Relaxed surfaces of C3Sc2 (I4/mmm)

Miller indices refer to the conventional cell with roughly a = 3.3 Å, c = 10.3 Å. A slab's termination, or an adsorbate's site, needn't be the most stable one. Unless it was free, the lattice is the bulk crystal's, which may come from another functional.

A (110) slab (18 C and 12 Sc atoms), relaxed in r2SCAN:
30
Lattice="4.7167 0 0 -2.3583 5.1741 0 0 0 26.6917" pbc="T T F"
C 0 1.366 7.411
C 2.358 3.808 7.411
C 0 0 7.487
Sc 2.358 1.637 7.52
Sc 0 3.537 7.52
C 2.358 0 9.812
C 2.358 1.377 9.801
Sc 0 1.589 9.821
Sc 2.358 3.585 9.821
C 0 3.797 9.801
C 0 0 12.176
C 0 1.373 12.166
Sc 2.358 1.598 12.17
Sc 0 3.576 12.17
C 2.358 3.801 12.166
C 2.358 0 14.516
C 2.358 1.373 14.526
Sc 0 1.598 14.522
Sc 2.358 3.576 14.522
C 0 3.801 14.526
C 0 0 16.88
C 0 1.377 16.891
Sc 2.358 1.589 16.871
Sc 0 3.585 16.871
C 2.358 3.797 16.891
C 2.358 0 19.205
Sc 0 1.637 19.172
Sc 2.358 3.537 19.172
C 2.358 1.366 19.281
C 0 3.808 19.281

A (112) slab (36 C and 24 Sc atoms), relaxed in r2SCAN:
60
Lattice="5.6862 0 0 0 9.4334 0 0 0 27.7756" pbc="T T F"
C 5.62 0 7.917
C 1.22 0 7.972
Sc 1.295 2.507 8.172
C 1.295 4.717 8.183
Sc 1.295 6.926 8.172
Sc 3.388 0 8.78
Sc 3.239 4.717 8.946
C 3.428 2.368 8.987
C 3.428 7.065 8.987
C 4.607 2.344 9.665
C 4.607 7.089 9.665
C 0.212 2.364 10.171
C 0.212 7.069 10.171
Sc 0.457 0 10.288
Sc 0.478 4.717 10.251
C 2.505 0 11.115
Sc 2.257 2.336 11.07
Sc 2.257 7.098 11.07
C 2.505 4.717 11.166
C 3.743 0 11.696
C 3.729 4.717 11.779
C 4.969 0 12.315
C 4.979 4.717 12.327
Sc 5.171 2.363 12.413
Sc 5.171 7.071 12.413
Sc 1.292 0 13.213
Sc 1.311 4.717 13.218
C 1.506 2.354 13.304
C 1.506 7.08 13.304
C 2.752 2.367 13.888
C 2.752 7.067 13.888
C 3.998 2.354 14.471
C 3.998 7.08 14.471
Sc 4.211 0 14.563
Sc 4.193 4.717 14.557
Sc 0.333 2.363 15.363
C 0.524 4.717 15.449
Sc 0.333 7.071 15.363
C 0.534 0 15.461
C 1.774 4.717 15.997
C 1.76 0 16.079
C 2.998 4.717 16.61
C 2.999 0 16.661
Sc 3.247 2.336 16.705
Sc 3.247 7.098 16.705
Sc 5.047 0 17.488
Sc 5.026 4.717 17.525
C 5.292 2.364 17.604
C 5.292 7.069 17.604
C 0.897 2.344 18.111
C 0.897 7.089 18.111
C 2.076 2.368 18.788
Sc 2.265 4.717 18.83
C 2.076 7.065 18.788
Sc 2.115 0 18.995
Sc 4.209 2.507 19.604
C 4.208 4.717 19.592
Sc 4.209 6.926 19.604
C 4.284 0 19.804
C 5.57 0 19.859

A (211) slab (21 C and 14 Sc atoms), relaxed in r2SCAN:
35
Lattice="5.6862 0 0 2.7519 6.8562 0 0 0 24.7767" pbc="T T F"
Sc 5.878 2.647 7.614
C 2.274 3.55 7.724
C 3.475 4.067 7.962
C 4.769 4.492 8.172
Sc 6.851 5.456 8.486
Sc 4.077 6.598 9.018
C 4.805 0.797 9.131
C 3.406 0.609 9.169
C 5.878 1.69 9.59
Sc 2.205 2.534 9.865
Sc 5.171 3.839 10.47
C 7.175 4.686 10.701
C 2.727 5.207 10.986
C 3.979 5.76 11.147
Sc 5.997 6.626 11.4
Sc 0.452 1.021 11.888
C 2.484 1.876 12.151
C 3.73 2.408 12.388
C 4.976 2.939 12.626
Sc 7.008 3.794 12.889
Sc 4.215 5.046 13.377
C 6.233 5.911 13.63
C 7.485 6.464 13.79
C 0.285 0.13 14.075
Sc 2.289 0.977 14.307
Sc 5.255 2.282 14.912
C 1.582 3.125 15.187
C 2.655 4.018 15.646
C 4.054 4.206 15.608
Sc 6.134 5.074 15.759
Sc 3.361 6.216 16.29
C 2.691 0.323 16.605
C 3.985 0.748 16.815
C 5.186 1.265 17.052
Sc 1.582 2.168 17.163
